Relaxed crystal structures

BaPt2P (I41/amd), relaxed in r2SCAN+rVV10:
{"group": "I4_1/amd", "origin": 2, "cell": {"a": 5.225, "c": 15.163}, "sites": [["Ba", "4a", 0, 0.75, 0.125], ["Pt", "8d", 0, 0, 0.5], ["P", "4b", 0, 0.25, 0.375]]}

BaPt2As (I41/amd), relaxed in r2SCAN+rVV10:
{"group": "I4_1/amd", "origin": 2, "cell": {"a": 5.219, "c": 16.096}, "sites": [["Ba", "4a", 0, 0.75, 0.125], ["Pt", "8d", 0, 0, 0.5], ["As", "4b", 0, 0.25, 0.375]]}

BaPr5P4 (R-3m), relaxed in r2SCAN+rVV10:
{"group": "R-3m", "cell": {"a": 4.198, "c": 62.463}, "sites": [["Ba", "3a", 0, 0, 0], ["Pr", "6c", 0, 0, 0.2741], ["Pr", "6c", 0, 0, 0.1129], ["Pr", "3b", 0, 0, 0.5], ["P", "6c", 0, 0, 0.417], ["P", "6c", 0, 0, 0.1942]]}

BaPr5P4 (P-3m1), no spin, relaxed in r2SCAN+rVV10:
{"group": "P-3m1", "cell": {"a": 4.208, "c": 20.627}, "sites": [["Ba", "1a", 0, 0, 0], ["Pr", "2d", "1/3", "2/3", 0.1771], ["Pr", "2d", "1/3", "2/3", 0.6614], ["Pr", "1b", 0, 0, 0.5], ["P", "2c", 0, 0, 0.2495], ["P", "2d", "1/3", "2/3", 0.4169]]}

BaY5P4 (P-3m1), relaxed in r2SCAN+rVV10:
{"group": "P-3m1", "cell": {"a": 4.027, "c": 19.619}, "sites": [["Ba", "1a", 0, 0, 0], ["Y", "2d", "1/3", "2/3", 0.1771], ["Y", "2d", "1/3", "2/3", 0.6616], ["Y", "1b", 0, 0, 0.5], ["P", "2c", 0, 0, 0.2506], ["P", "2d", "1/3", "2/3", 0.4172]]}

Ba2Y9P8 (R-3m), relaxed in r2SCAN+rVV10:
{"group": "R-3m", "cell": {"a": 4.027, "c": 108.882}, "sites": [["Ba", "6c", 0, 0, 0.1849], ["Y", "3a", 0, 0, 0], ["Y", "6c", 0, 0, 0.3632], ["Y", "6c", 0, 0, 0.2737], ["Y", "6c", 0, 0, 0.0891], ["Y", "6c", 0, 0, 0.4516], ["P", "6c", 0, 0, 0.3184], ["P", "6c", 0, 0, 0.0449], ["P", "6c", 0, 0, 0.4082], ["P", "6c", 0, 0, 0.2284]]}

Ba3Pr4P5 (P-3m1), relaxed in r2SCAN+rVV10:
{"group": "P-3m1", "cell": {"a": 4.285, "c": 25.471}, "sites": [["Ba", "1a", 0, 0, 0], ["Ba", "2d", "1/3", "2/3", 0.164], ["Pr", "2c", 0, 0, 0.3017], ["Pr", "2d", "1/3", "2/3", 0.5661], ["P", "2d", "1/3", "2/3", 0.7661], ["P", "2d", "1/3", "2/3", 0.367], ["P", "1b", 0, 0, 0.5]]}

BaTh5P4 (P-3m1), relaxed in PBEsol:
{"group": "P-3m1", "cell": {"a": 4.018, "c": 20.391}, "sites": [["Ba", "1a", 0, 0, 0], ["Th", "2d", "1/3", "2/3", 0.1676], ["Th", "2d", "1/3", "2/3", 0.6696], ["Th", "1b", 0, 0, 0.5], ["P", "2c", 0, 0, 0.2471], ["P", "2d", "1/3", "2/3", 0.4156]]}

Ba2Y9P8 (P-3m1), relaxed in r2SCAN+rVV10:
{"group": "P-3m1", "cell": {"a": 4.028, "c": 36.172}, "sites": [["Ba", "2d", "1/3", "2/3", 0.4461], ["Y", "1a", 0, 0, 0], ["Y", "2d", "1/3", "2/3", 0.9101], ["Y", "2d", "1/3", "2/3", 0.1794], ["Y", "2c", 0, 0, 0.2681], ["Y", "2d", "1/3", "2/3", 0.6441], ["P", "2d", "1/3", "2/3", 0.0451], ["P", "2c", 0, 0, 0.1352], ["P", "2d", "1/3", "2/3", 0.7747], ["P", "2d", "1/3", "2/3", 0.3158]]}

Ba2Pr7P6 (R-3m), relaxed in r2SCAN+rVV10:
{"group": "R-3m", "cell": {"a": 4.224, "c": 92.481}, "sites": [["Ba", "6c", 0, 0, 0.1873], ["Pr", "3a", 0, 0, 0], ["Pr", "6c", 0, 0, 0.2967], ["Pr", "6c", 0, 0, 0.4063], ["Pr", "6c", 0, 0, 0.1088], ["P", "6c", 0, 0, 0.3518], ["P", "6c", 0, 0, 0.0554], ["P", "6c", 0, 0, 0.2407]]}

Ba2Nd7P6 (R-3m), relaxed in r2SCAN+rVV10:
{"group": "R-3m", "cell": {"a": 4.188, "c": 91.833}, "sites": [["Ba", "6c", 0, 0, 0.1877], ["Nd", "3a", 0, 0, 0], ["Nd", "6c", 0, 0, 0.2968], ["Nd", "6c", 0, 0, 0.4061], ["Nd", "6c", 0, 0, 0.1085], ["P", "6c", 0, 0, 0.3518], ["P", "6c", 0, 0, 0.0553], ["P", "6c", 0, 0, 0.2409]]}

Ba2Nd7P6 (R-3m), relaxed in PBEsol:
{"group": "R-3m", "cell": {"a": 4.131, "c": 89.77}, "sites": [["Ba", "6c", 0, 0, 0.1868], ["Nd", "3a", 0, 0, 0], ["Nd", "6c", 0, 0, 0.2964], ["Nd", "6c", 0, 0, 0.407], ["Nd", "6c", 0, 0, 0.1098], ["P", "6c", 0, 0, 0.352], ["P", "6c", 0, 0, 0.0559], ["P", "6c", 0, 0, 0.2399]]}

Ba2Nd7P6 (C2/m), relaxed in r2SCAN+rVV10:
{"group": "C2/m", "cell": {"a": 7.228, "b": 4.203, "c": 30.642, "beta": 92.59}, "sites": [["Ba", "4i", 0.2839, 0, 0.563], ["Nd", "2a", 0, 0, 0], ["Nd", "4i", 0.065, 0, 0.3254], ["Nd", "4i", 0.3113, 0, 0.8905], ["Nd", "4i", 0.3771, 0, 0.2181], ["P", "4i", 0.0331, 0, 0.1659], ["P", "4i", 0.2777, 0, 0.7226], ["P", "4i", 0.3444, 0, 0.0553]]}
